Relaxed structures from a DFT study of these cases:
- RuO4 adsorbed on a full inhibitor layer of butylamine (bound by BuNH2 → C4H11N*; 1.7 per nm²) on amorphous Si3N4 with 4.3 NH2 and 4.3 NH per nm²
- the reaction [C4H10N]H* + RuO4 → [C4H10N]ORuO2(OH)* at a full inhibitor layer of butylamine (bound by BuNH2 → C4H11N*; 1.7 per nm²) on amorphous Si3N4 with 4.3 NH2 and 4.3 NH per nm²
- the reaction RuO4 → RuO4* (in which the surface's Si-N bond parts) at a full inhibitor layer of butylamine (bound by BuNH2 → C4H11N*; 1.7 per nm²) on amorphous Si3N4 with 4.3 NH2 and 4.3 NH per nm²
- RuO4 adsorbed on a full inhibitor layer of butylamine (bound by BuNH2 → C4H11N*; 1.7 per nm²), less one molecule per cell, on amorphous Si3N4 with 4.3 NH2 and 4.3 NH per nm²
- the reaction [C4H10N]H* + RuO4 → [C4H10N]ORuO2(OH)* at a full inhibitor layer of butylamine (bound by BuNH2 → C4H11N*; 1.7 per nm²), less one molecule per cell, on amorphous Si3N4 with 4.3 NH2 and 4.3 NH per nm²
- the reaction RuO4 → RuO4* (in which the surface's Si-N bond parts) at a full inhibitor layer of butylamine (bound by BuNH2 → C4H11N*; 1.7 per nm²), less one molecule per cell, on amorphous Si3N4 with 4.3 NH2 and 4.3 NH per nm²

They can include metastable forms and reference structures, such as a clean host or a free molecule. Learned potentials proposed many of the starting structures, and made any amorphous part.

A slab (C8H50N48O4RuSi31), relaxed in r2SCAN+rVV10 with the first 39 atoms held:
142
Lattice="10.7284 0 0 0.5929 10.8538 0 0 0 27.5" pbc="T T F"
H 2.188 4.547 6
H 5.754 2.33 6.18
H 10.494 4.261 6.169
H 3.997 7.335 6.398
H 6.981 8.052 6.417
H 3.483 2.948 6.589
H 6.258 10.457 6.727
H 5.228 4.859 6.786
Si 1.007 4.577 6.898
H 1.956 8.568 7.009
H 10.335 1.802 7.178
N 3.734 6.919 7.282
Si 5.192 1.868 7.478
N 3.711 2.662 7.536
N 8.811 6.255 7.483
H 2.967 10.382 7.474
N 5.474 0.144 7.553
H 8.732 0.884 7.605
H 11.187 8.916 7.608
N 0.959 6.191 7.706
Si 7.428 7.49 7.714
N 8.138 0.096 7.828
Si 4.791 5.75 7.882
Si 2.231 7.385 7.867
N 10.335 8.554 8.019
N 1.193 3.546 8.275
Si 10.277 6.88 8.401
N 3.258 10.443 8.433
Si 10.619 2.415 8.501
N 6.178 6.616 8.522
Si 6.697 0.455 8.707
N 6.376 2.136 8.839
Si 2.889 3.427 8.774
Si 9.291 9.658 8.783
Si 8.696 4.95 8.914
N 7.897 8.588 8.904
N 9.094 3.269 8.985
N 3.942 4.813 9.137
N 2.371 7.853 9.543
Si 2.196 0.783 9.606
N 0.482 1.079 9.585
Si 3.489 9.25 9.629
Si 7.539 2.993 9.783
N 9.806 5.961 9.777
N 7.29 4.71 9.935
N 3.054 2.233 10.007
N 5.018 8.675 10.038
Si 6.711 8.967 10.102
Si 6.464 6.212 10.228
N 7.046 10.66 10.288
N 9.628 10.392 10.419
Si 3.95 5.045 10.843
N 3.256 10.52 10.815
Si 10.57 0.062 11.003
Si 1.94 7.058 11.137
N 8.107 2.125 11.18
N 5.05 6.241 11.245
N 7.05 7.636 11.172
Si 7.76 0.387 11.259
N 2.326 5.314 11.308
Si 10.016 5.687 11.435
Si 3.635 2.378 11.649
N 4.636 3.704 11.612
Si 4.723 7.899 11.619
N 10.555 4.042 11.715
N 11.084 6.976 11.83
N 0.919 9.537 11.915
Si 9.541 2.664 12.139
N 3.053 7.931 12.165
N 10.544 1.252 12.296
Si 4.13 10.579 12.277
N 4.525 1.104 12.389
H 5.272 3.857 12.382
Si 1.438 4.201 12.365
N 8.642 5.841 12.427
N 2.197 2.642 12.594
H 6.14 9.495 12.635
Si 7.888 7.359 12.681
Si 10.541 8.432 12.687
N 5.16 9.232 12.681
N 7.263 0.246 12.912
H 8.354 5.038 12.969
N 8.932 8.599 13.012
Si 2.166 9.097 13.24
Si 1.283 1.324 13.274
H 8.184 10.172 13.289
Si 5.895 1.117 13.424
N 2.842 10.729 13.422
N 8.968 3.112 13.729
H 6.063 6.449 13.897
H 7.041 3.122 14.047
N 1.277 4.759 14.005
N 6.753 7.184 14.006
N 6.148 2.638 14.089
H 1.02 5.734 14.107
N 0.803 8.556 14.112
H 9.613 3.742 14.197
H 8.786 2.317 14.331
H 4.316 8.739 14.4
H 5.404 3.11 14.58
H 2.082 4.556 14.588
H 6.028 9.932 14.646
H 3.699 6.546 14.712
N 3.386 8.594 14.811
N 5.32 0.066 14.9
N 0.891 1.722 14.94
H 7.239 7.018 14.88
H 0.757 7.993 14.943
H 4.304 0.196 14.998
H 0.48 2.646 15.035
H 0.257 1.044 15.354
O 3.422 2.686 15.386
H 5.02 4.907 15.481
C 3.375 7.275 15.459
H 3.228 9.332 15.5
H 7.968 0.678 15.564
H 2.347 7.015 15.729
H 8.207 9.835 15.781
C 5.966 0.303 16.231
C 8.037 10.827 16.218
H 5.799 1.349 16.487
C 5.306 4.948 16.534
H 5.243 7.619 16.458
O 2.568 0.233 16.565
H 6.333 5.32 16.585
Ru 2.632 1.943 16.721
C 4.242 7.244 16.711
H 5.294 3.927 16.922
H 10.488 9.94 17.034
H 6.023 10.545 16.962
H 9.994 0.846 17.206
O 1.279 2.764 17.344
C 4.359 5.846 17.318
H 3.365 5.386 17.366
H 3.817 7.942 17.44
C 8.031 0.034 17.625
C 10.144 10.793 17.625
O 3.796 2.146 17.958
H 7.721 0.966 18.11
H 8.196 10.078 18.225
H 4.706 5.922 18.351
H 10.54 10.689 18.636

A slab (C8H50N48O4RuSi31), relaxed in r2SCAN+rVV10 with the first 39 atoms held:
142
Lattice="10.7284 0 0 0.5929 10.8538 0 0 0 27.5" pbc="T T F"
H 2.188 4.547 6
H 5.754 2.33 6.18
H 10.494 4.261 6.169
H 3.997 7.335 6.398
H 6.981 8.052 6.417
H 3.483 2.948 6.589
H 6.258 10.457 6.727
H 5.228 4.859 6.786
Si 1.007 4.577 6.898
H 1.956 8.568 7.009
H 10.335 1.802 7.178
N 3.734 6.919 7.282
Si 5.192 1.868 7.478
N 3.711 2.662 7.536
N 8.811 6.255 7.483
H 2.967 10.382 7.474
N 5.474 0.144 7.553
H 8.732 0.884 7.605
H 11.187 8.916 7.608
N 0.959 6.191 7.706
Si 7.428 7.49 7.714
N 8.138 0.096 7.828
Si 4.791 5.75 7.882
Si 2.231 7.385 7.867
N 10.335 8.554 8.019
N 1.193 3.546 8.275
Si 10.277 6.88 8.401
N 3.258 10.443 8.433
Si 10.619 2.415 8.501
N 6.178 6.616 8.522
Si 6.697 0.455 8.707
N 6.376 2.136 8.839
Si 2.889 3.427 8.774
Si 9.291 9.658 8.783
Si 8.696 4.95 8.914
N 7.897 8.588 8.904
N 9.094 3.269 8.985
N 3.942 4.813 9.137
N 2.371 7.853 9.543
Si 2.2 0.785 9.609
N 0.485 1.071 9.573
Si 3.49 9.251 9.633
Si 7.538 2.994 9.78
N 9.804 5.963 9.775
N 7.286 4.709 9.929
N 3.049 2.236 10.017
N 5.019 8.681 10.047
Si 6.713 8.967 10.104
Si 6.462 6.211 10.227
N 7.049 10.66 10.286
N 9.635 10.386 10.413
Si 3.95 5.041 10.846
N 3.253 10.522 10.824
Si 10.577 0.064 10.994
Si 1.946 7.05 11.136
Si 7.768 0.391 11.247
N 8.108 2.127 11.174
N 5.049 6.241 11.244
N 7.051 7.634 11.174
N 2.326 5.311 11.307
Si 10.018 5.68 11.427
N 4.624 3.7 11.621
Si 4.726 7.9 11.626
Si 3.619 2.377 11.672
N 10.561 4.04 11.701
N 11.083 6.979 11.817
N 0.907 9.539 11.937
Si 9.544 2.664 12.131
N 3.051 7.931 12.168
N 10.55 1.256 12.263
Si 4.119 10.584 12.301
N 4.516 1.106 12.423
H 5.299 3.839 12.36
Si 1.437 4.2 12.376
N 8.637 5.822 12.412
N 2.182 2.636 12.618
H 6.133 9.504 12.641
Si 7.885 7.337 12.681
Si 10.534 8.414 12.697
N 5.155 9.235 12.694
N 7.277 0.237 12.89
H 8.389 5.034 12.993
N 8.927 8.576 13.027
Si 1.242 1.32 13.317
Si 2.166 9.085 13.252
H 8.179 10.154 13.259
Si 5.922 1.12 13.418
N 2.818 10.722 13.435
N 9.012 3.088 13.74
H 6.065 6.387 13.867
N 6.198 2.657 14.033
H 7.127 3.078 14.039
N 1.268 4.79 13.999
N 6.743 7.132 13.995
H 1.046 5.775 14.088
N 0.815 8.503 14.105
H 9.68 3.724 14.171
H 8.948 2.27 14.339
H 4.323 8.764 14.392
H 5.461 3.182 14.484
H 2.05 4.557 14.603
H 3.702 6.551 14.743
H 6.071 9.939 14.657
N 3.403 8.607 14.825
N 5.46 0.074 14.929
N 0.724 1.614 14.921
H 7.221 6.966 14.873
H 0.737 8.022 14.983
H 8.233 0.033 15.236
H 4.482 0.268 15.191
H 0.527 2.54 15.268
O 3.63 3.255 15.471
C 3.436 7.297 15.497
H 3.26 9.351 15.506
H 1.077 1.01 15.645
H 8.122 9.389 15.786
H 2.432 7.048 15.852
C 8.248 10.446 16.053
C 6.297 0.254 16.167
H 6.388 1.328 16.336
H 5.392 7.645 16.287
H 10.937 10.135 16.402
O 3.222 0.699 16.609
H 4.931 5.211 16.552
C 4.42 7.294 16.657
Ru 3.265 2.398 16.911
H 6.32 10.682 16.997
H 10.177 8.734 17.15
C 4.59 5.929 17.307
C 10.36 9.806 17.268
C 9.042 10.566 17.348
H 4.088 8.023 17.408
O 1.763 2.915 17.506
H 8.645 0.77 17.553
H 3.613 5.565 17.649
O 4.533 2.683 18.003
H 6.557 6.281 18.145
H 10.961 9.95 18.167
H 8.446 10.194 18.189
C 5.567 5.954 18.473
H 5.671 4.965 18.92
H 5.232 6.644 19.251

A slab (C8H50N48O4RuSi31), relaxed in r2SCAN+rVV10 with the first 39 atoms held:
142
Lattice="10.7284 0 0 0.5929 10.8538 0 0 0 27.5" pbc="T T F"
H 2.188 4.547 6
H 5.754 2.33 6.18
H 10.494 4.261 6.169
H 3.997 7.335 6.398
H 6.981 8.052 6.417
H 3.483 2.948 6.589
H 6.258 10.457 6.727
H 5.228 4.859 6.786
Si 1.007 4.577 6.898
H 1.956 8.568 7.009
H 10.335 1.802 7.178
N 3.734 6.919 7.282
Si 5.192 1.868 7.478
N 3.711 2.662 7.536
N 8.811 6.255 7.483
H 2.967 10.382 7.474
N 5.474 0.144 7.553
H 8.732 0.884 7.605
H 11.187 8.916 7.608
N 0.959 6.191 7.706
Si 7.428 7.49 7.714
N 8.138 0.096 7.828
Si 4.791 5.75 7.882
Si 2.231 7.385 7.867
N 10.335 8.554 8.019
N 1.193 3.546 8.275
Si 10.277 6.88 8.401
N 3.258 10.443 8.433
Si 10.619 2.415 8.501
N 6.178 6.616 8.522
Si 6.697 0.455 8.707
N 6.376 2.136 8.839
Si 2.889 3.427 8.774
Si 9.291 9.658 8.783
Si 8.696 4.95 8.914
N 7.897 8.588 8.904
N 9.094 3.269 8.985
N 3.942 4.813 9.137
N 2.371 7.853 9.543
Si 2.194 0.782 9.606
N 0.48 1.078 9.586
Si 3.49 9.249 9.63
Si 7.539 2.993 9.782
N 9.808 5.959 9.775
N 7.289 4.709 9.933
N 3.049 2.233 10.007
N 5.019 8.678 10.043
Si 6.712 8.967 10.104
Si 6.464 6.212 10.227
N 7.047 10.66 10.29
N 9.627 10.39 10.421
Si 3.951 5.047 10.843
N 3.255 10.52 10.816
Si 10.57 0.06 11.004
Si 1.942 7.059 11.137
N 8.107 2.125 11.181
N 5.052 6.243 11.246
N 7.054 7.635 11.171
Si 7.76 0.387 11.261
N 2.328 5.315 11.308
Si 10.02 5.683 11.43
Si 3.633 2.379 11.645
N 4.635 3.704 11.606
Si 4.728 7.901 11.626
N 10.559 4.039 11.712
N 11.085 6.974 11.825
N 0.918 9.535 11.918
Si 9.542 2.664 12.138
N 3.055 7.932 12.166
N 10.543 1.25 12.298
Si 4.13 10.581 12.279
N 4.523 1.107 12.387
H 5.288 3.843 12.364
Si 1.44 4.204 12.366
N 8.644 5.832 12.418
N 2.199 2.645 12.596
Si 7.889 7.346 12.679
Si 10.54 8.425 12.688
N 5.16 9.237 12.69
H 6.141 9.497 12.662
N 7.262 0.25 12.919
H 8.361 5.032 12.966
N 8.93 8.586 13.023
Si 2.167 9.097 13.239
Si 1.281 1.328 13.276
H 8.174 10.173 13.295
Si 5.894 1.133 13.416
N 2.839 10.733 13.425
N 8.97 3.112 13.729
H 6.065 6.387 13.841
N 6.148 2.675 14.033
H 7.054 3.136 14.021
N 1.274 4.767 14.003
N 6.735 7.136 13.98
H 1.01 5.742 14.099
N 0.811 8.539 14.106
H 9.612 3.746 14.195
H 8.791 2.319 14.333
H 4.319 8.756 14.402
H 5.41 3.154 14.527
H 2.08 4.573 14.587
H 3.712 6.558 14.724
N 3.39 8.605 14.815
H 6.085 9.99 14.757
N 5.312 0.131 14.928
N 0.886 1.753 14.935
H 7.188 6.98 14.872
H 0.767 7.983 14.941
H 4.287 0.209 14.967
H 0.498 2.69 15.007
H 0.234 1.104 15.366
O 3.395 2.763 15.402
H 5.023 4.912 15.509
C 3.39 7.289 15.47
H 8.001 9.066 15.483
H 3.226 9.344 15.501
H 7.918 0.612 15.632
H 2.367 7.026 15.753
H 10.317 9.629 16.138
C 5.865 0.522 16.269
C 7.324 0.153 16.431
H 5.717 1.595 16.364
H 5.27 7.646 16.44
C 8.186 9.506 16.469
O 2.567 0.297 16.565
C 5.33 4.972 16.555
H 6.359 5.343 16.579
Ru 2.598 2.007 16.725
C 4.274 7.274 16.711
H 9.806 8.127 16.9
C 9.623 9.204 16.867
H 5.253 0.026 17.026
H 5.323 3.96 16.964
H 7.493 9.038 17.178
O 1.227 2.807 17.333
C 4.4 5.887 17.34
H 7.659 0.608 17.369
H 3.407 5.429 17.416
H 3.858 7.983 17.436
H 9.855 9.615 17.853
O 3.737 2.23 17.98
H 4.767 5.981 18.365

A slab (C8H50N48O4RuSi31), relaxed in r2SCAN+rVV10 with the first 39 atoms held:
142
Lattice="10.7284 0 0 0.5929 10.8538 0 0 0 27.5" pbc="T T F"
H 2.188 4.547 6
H 5.754 2.33 6.18
H 10.494 4.261 6.169
H 3.997 7.335 6.398
H 6.981 8.052 6.417
H 3.483 2.948 6.589
H 6.258 10.457 6.727
H 5.228 4.859 6.786
Si 1.007 4.577 6.898
H 1.956 8.568 7.009
H 10.335 1.802 7.178
N 3.734 6.919 7.282
Si 5.192 1.868 7.478
N 3.711 2.662 7.536
N 8.811 6.255 7.483
H 2.967 10.382 7.474
N 5.474 0.144 7.553
H 8.732 0.884 7.605
H 11.187 8.916 7.608
N 0.959 6.191 7.706
Si 7.428 7.49 7.714
N 8.138 0.096 7.828
Si 4.791 5.75 7.882
Si 2.231 7.385 7.867
N 10.335 8.554 8.019
N 1.193 3.546 8.275
Si 10.277 6.88 8.401
N 3.258 10.443 8.433
Si 10.619 2.415 8.501
N 6.178 6.616 8.522
Si 6.697 0.455 8.707
N 6.376 2.136 8.839
Si 2.889 3.427 8.774
Si 9.291 9.658 8.783
Si 8.696 4.95 8.914
N 7.897 8.588 8.904
N 9.094 3.269 8.985
N 3.942 4.813 9.137
N 2.371 7.853 9.543
Si 2.201 0.785 9.607
N 0.485 1.081 9.585
Si 3.491 9.25 9.627
Si 7.538 2.994 9.783
N 9.808 5.962 9.776
N 7.289 4.71 9.932
N 3.059 2.231 10.007
N 5.018 8.678 10.039
Si 6.712 8.967 10.103
Si 6.463 6.212 10.229
N 7.048 10.659 10.289
N 9.631 10.389 10.419
Si 3.951 5.038 10.845
N 3.249 10.517 10.817
Si 10.567 0.085 10.991
Si 1.949 7.046 11.135
N 8.108 2.125 11.177
N 5.047 6.24 11.243
N 7.046 7.637 11.176
Si 7.759 0.389 11.26
N 2.324 5.309 11.306
Si 10.014 5.687 11.432
N 4.638 3.699 11.615
Si 4.73 7.899 11.62
Si 3.632 2.375 11.657
N 10.554 4.041 11.717
N 11.085 6.993 11.818
N 0.908 9.549 11.942
Si 9.533 2.665 12.146
N 3.05 7.929 12.165
N 10.534 1.245 12.3
Si 4.123 10.58 12.285
N 4.517 1.101 12.409
H 5.253 3.853 12.403
Si 1.437 4.196 12.372
N 8.639 5.839 12.419
N 2.191 2.637 12.59
H 6.133 9.501 12.641
Si 7.883 7.354 12.687
Si 10.527 8.42 12.71
N 5.154 9.233 12.684
N 7.263 0.255 12.91
H 8.378 5.044 12.986
N 8.926 8.588 13.039
Si 1.275 1.328 13.29
Si 2.191 9.073 13.272
H 8.181 10.19 13.299
Si 5.892 1.114 13.447
N 2.816 10.718 13.409
N 8.963 3.112 13.733
H 6.07 6.412 13.893
N 1.281 4.769 14.002
N 6.74 7.166 13.998
N 6.117 2.645 14.1
H 7.01 3.126 14.102
H 1.044 5.747 14.111
N 0.812 8.53 14.112
H 9.623 3.724 14.204
H 8.775 2.314 14.329
H 4.326 8.74 14.401
H 5.371 3.083 14.626
H 2.064 4.525 14.601
H 6.069 9.915 14.643
H 3.729 6.55 14.749
N 3.396 8.602 14.815
N 5.396 0.044 14.923
N 0.925 1.736 14.943
H 7.207 7.038 14.887
H 0.72 8.072 15
H 4.393 0.18 15.146
H 0.531 2.661 15.078
H 0.348 1.055 15.427
O 3.398 3.002 15.474
H 5.219 4.998 15.549
C 3.39 7.287 15.482
H 3.258 9.353 15.497
H 8.141 0.648 15.566
H 8.343 9.799 15.575
H 2.364 7.021 15.746
C 8.198 10.733 16.133
C 6.134 0.232 16.219
O 2.967 0.322 16.375
H 5.99 1.268 16.524
H 5.241 7.696 16.488
C 5.442 5.048 16.617
Ru 2.793 2.015 16.747
H 6.447 5.467 16.729
C 4.252 7.289 16.737
H 10.655 9.767 16.765
H 5.453 4.027 17.002
H 6.218 10.457 16.955
H 10.175 0.611 17.254
H 3.445 5.386 17.353
C 4.414 5.898 17.35
O 1.344 2.444 17.528
H 3.803 7.979 17.46
C 10.32 10.5 17.504
C 8.801 10.597 17.529
O 3.979 2.235 17.964
H 8.374 9.71 18.009
H 7.905 0.597 18.146
H 4.707 5.992 18.399
H 10.721 10.213 18.476

A slab (C8H50N48Si31), relaxed in r2SCAN+rVV10 with the first 39 atoms held:
137
Lattice="10.7284 0 0 0.5929 10.8538 0 0 0 27.5" pbc="T T F"
H 2.188 4.547 6
H 5.754 2.33 6.18
H 10.494 4.261 6.169
H 3.997 7.335 6.398
H 6.981 8.052 6.417
H 3.483 2.948 6.589
H 6.258 10.457 6.727
H 5.228 4.859 6.786
Si 1.007 4.577 6.898
H 1.956 8.568 7.009
H 10.335 1.802 7.178
N 3.734 6.919 7.282
Si 5.192 1.868 7.478
N 3.711 2.662 7.536
N 8.811 6.255 7.483
H 2.967 10.382 7.474
N 5.474 0.144 7.553
H 8.732 0.884 7.605
H 11.187 8.916 7.608
N 0.959 6.191 7.706
Si 7.428 7.49 7.714
N 8.138 0.096 7.828
Si 4.791 5.75 7.882
Si 2.231 7.385 7.867
N 10.335 8.554 8.019
N 1.193 3.546 8.275
Si 10.277 6.88 8.401
N 3.258 10.443 8.433
Si 10.619 2.415 8.501
N 6.178 6.616 8.522
Si 6.697 0.455 8.707
N 6.376 2.136 8.839
Si 2.889 3.427 8.774
Si 9.291 9.658 8.783
Si 8.696 4.95 8.914
N 7.897 8.588 8.904
N 9.094 3.269 8.985
N 3.942 4.813 9.137
N 2.371 7.853 9.543
Si 2.186 0.783 9.604
N 0.475 1.083 9.585
Si 3.485 9.253 9.628
Si 7.553 2.986 9.77
N 9.802 5.961 9.778
N 7.278 4.702 9.931
N 3.049 2.232 10.007
N 5.017 8.686 10.038
Si 6.71 8.969 10.1
Si 6.464 6.219 10.222
N 7.043 10.662 10.288
N 9.625 10.396 10.418
Si 3.926 5.065 10.849
N 3.244 10.522 10.814
Si 10.567 0.06 11.013
Si 1.922 7.072 11.14
N 8.093 2.128 11.185
N 5.043 6.254 11.219
N 7.053 7.637 11.168
Si 7.762 0.384 11.255
N 2.308 5.318 11.31
Si 10.005 5.686 11.436
Si 4.718 7.905 11.614
Si 3.601 2.394 11.656
H 5.56 3.669 11.72
N 4.554 3.765 11.749
N 10.539 4.04 11.715
N 11.071 6.969 11.843
N 0.908 9.523 11.897
Si 9.54 2.656 12.146
N 3.05 7.934 12.164
N 10.539 1.25 12.307
Si 4.12 10.586 12.271
N 4.517 1.119 12.366
Si 1.416 4.209 12.365
N 8.616 5.826 12.411
N 2.186 2.663 12.612
H 6.139 9.506 12.604
Si 7.88 7.352 12.68
Si 10.526 8.435 12.695
N 5.16 9.242 12.678
N 7.261 0.225 12.908
H 8.382 5.045 13.008
N 8.918 8.583 13.045
Si 2.136 9.119 13.193
Si 1.269 1.34 13.313
H 8.174 10.129 13.26
Si 5.899 1.121 13.383
N 2.842 10.729 13.43
N 8.968 3.094 13.746
H 6.071 6.369 13.849
H 5.419 3.324 13.878
H 7.071 3.06 13.998
N 1.23 4.802 13.999
H 0.959 5.779 14.043
N 6.723 7.135 13.99
N 6.141 2.64 14.069
N 0.807 8.571 14.117
H 9.646 3.702 14.198
H 8.858 2.271 14.33
H 4.335 8.693 14.392
H 2.054 4.668 14.572
H 3.635 6.506 14.614
H 5.906 9.956 14.57
N 3.414 8.544 14.82
N 5.276 0.088 14.858
H 4.273 0.298 14.937
H 7.213 6.964 14.861
H 0.817 7.927 14.89
N 0.97 1.758 14.958
H 0.675 2.71 15.132
C 3.373 7.205 15.412
H 0.404 1.104 15.482
H 4.127 4.448 15.472
H 3.256 9.26 15.523
H 7.977 0.57 15.556
H 8.112 9.742 15.585
H 2.345 6.977 15.709
H 5.749 4.721 16.097
C 7.999 10.687 16.13
C 5.948 0.249 16.18
H 5.317 7.257 16.315
C 4.71 4.552 16.39
H 5.849 1.297 16.463
C 4.284 7.055 16.623
H 10.365 9.539 16.816
H 4.665 3.59 16.902
H 5.994 10.488 16.903
H 10.001 0.396 17.162
C 4.192 5.678 17.276
H 4.014 7.824 17.356
C 10.091 10.343 17.504
C 8.583 10.548 17.531
H 3.15 5.482 17.554
H 8.099 9.705 18.036
H 7.749 0.585 18.123
H 4.759 5.691 18.211
H 10.482 10.105 18.494

A slab (C8H50N48Si31), relaxed in r2SCAN+rVV10 with the first 39 atoms held:
137
Lattice="10.7284 0 0 0.5929 10.8538 0 0 0 27.5" pbc="T T F"
H 2.188 4.547 6
H 5.754 2.33 6.18
H 10.494 4.261 6.169
H 3.997 7.335 6.398
H 6.981 8.052 6.417
H 3.483 2.948 6.589
H 6.258 10.457 6.727
H 5.228 4.859 6.786
Si 1.007 4.577 6.898
H 1.956 8.568 7.009
H 10.335 1.802 7.178
N 3.734 6.919 7.282
Si 5.192 1.868 7.478
N 3.711 2.662 7.536
N 8.811 6.255 7.483
H 2.967 10.382 7.474
N 5.474 0.144 7.553
H 8.732 0.884 7.605
H 11.187 8.916 7.608
N 0.959 6.191 7.706
Si 7.428 7.49 7.714
N 8.138 0.096 7.828
Si 4.791 5.75 7.882
Si 2.231 7.385 7.867
N 10.335 8.554 8.019
N 1.193 3.546 8.275
Si 10.277 6.88 8.401
N 3.258 10.443 8.433
Si 10.619 2.415 8.501
N 6.178 6.616 8.522
Si 6.697 0.455 8.707
N 6.376 2.136 8.839
Si 2.889 3.427 8.774
Si 9.291 9.658 8.783
Si 8.696 4.95 8.914
N 7.897 8.588 8.904
N 9.094 3.269 8.985
N 3.942 4.813 9.137
N 2.371 7.853 9.543
Si 2.186 0.782 9.605
N 0.475 1.083 9.585
Si 3.486 9.253 9.632
Si 7.555 2.985 9.768
N 9.803 5.96 9.776
N 7.276 4.702 9.929
N 3.046 2.233 10.007
N 5.018 8.691 10.045
Si 6.712 8.969 10.102
Si 6.461 6.219 10.222
N 7.046 10.662 10.289
N 9.627 10.394 10.416
Si 3.922 5.068 10.848
N 3.249 10.523 10.817
Si 10.57 0.057 11.011
Si 1.921 7.076 11.14
N 8.096 2.127 11.182
N 5.041 6.254 11.22
N 7.05 7.635 11.17
Si 7.767 0.383 11.254
N 2.306 5.32 11.315
Si 10.006 5.685 11.434
Si 4.722 7.907 11.62
Si 3.595 2.395 11.654
H 5.555 3.656 11.664
N 4.553 3.765 11.742
N 10.538 4.037 11.71
N 11.068 6.969 11.842
N 0.908 9.517 11.889
Si 9.542 2.652 12.145
N 3.052 7.937 12.161
N 10.542 1.247 12.306
Si 4.119 10.587 12.282
N 4.512 1.122 12.367
Si 1.412 4.208 12.365
N 8.619 5.823 12.41
N 2.185 2.665 12.615
H 6.141 9.509 12.622
Si 7.878 7.345 12.682
Si 10.521 8.437 12.691
N 5.162 9.245 12.692
N 7.269 0.233 12.908
H 8.381 5.039 13.001
N 8.911 8.582 13.043
Si 2.134 9.119 13.191
Si 1.269 1.338 13.317
H 8.166 10.129 13.256
Si 5.908 1.148 13.357
N 2.835 10.727 13.431
N 8.975 3.087 13.746
H 5.441 3.368 13.763
H 6.085 6.325 13.84
N 6.147 2.684 14.006
H 7.085 3.089 13.957
N 1.208 4.797 13.998
H 0.913 5.767 14.039
N 6.719 7.106 13.986
N 0.801 8.577 14.11
H 9.655 3.691 14.199
H 8.854 2.265 14.328
H 4.334 8.679 14.4
H 3.642 6.491 14.535
H 2.034 4.687 14.574
H 5.867 10.026 14.595
N 3.405 8.519 14.806
N 5.381 0.152 14.886
H 7.208 6.946 14.859
H 0.785 7.969 14.911
N 0.972 1.767 14.96
H 0.686 2.724 15.121
H 4.448 0.465 15.169
C 3.337 7.159 15.344
H 4.046 4.393 15.372
H 0.397 1.126 15.492
H 3.235 9.212 15.53
H 7.333 0.011 15.588
H 2.295 6.921 15.573
C 6.358 0.257 16.01
H 5.618 4.589 16.132
H 6.371 1.306 16.311
C 4.554 4.45 16.337
H 5.226 7.142 16.364
C 4.172 6.958 16.599
H 4.433 3.474 16.811
H 6.636 9.151 16.83
C 4.005 5.569 17.212
C 6.623 10.193 17.172
H 4.463 10.283 17.196
H 3.87 7.714 17.334
H 2.942 5.394 17.416
H 7.44 10.288 17.895
C 5.302 10.497 17.868
H 4.654 0.715 18.091
H 4.508 5.55 18.184
H 5.228 8.626 18.959
C 5.135 9.696 19.152
H 4.162 9.872 19.613
H 5.904 9.967 19.879
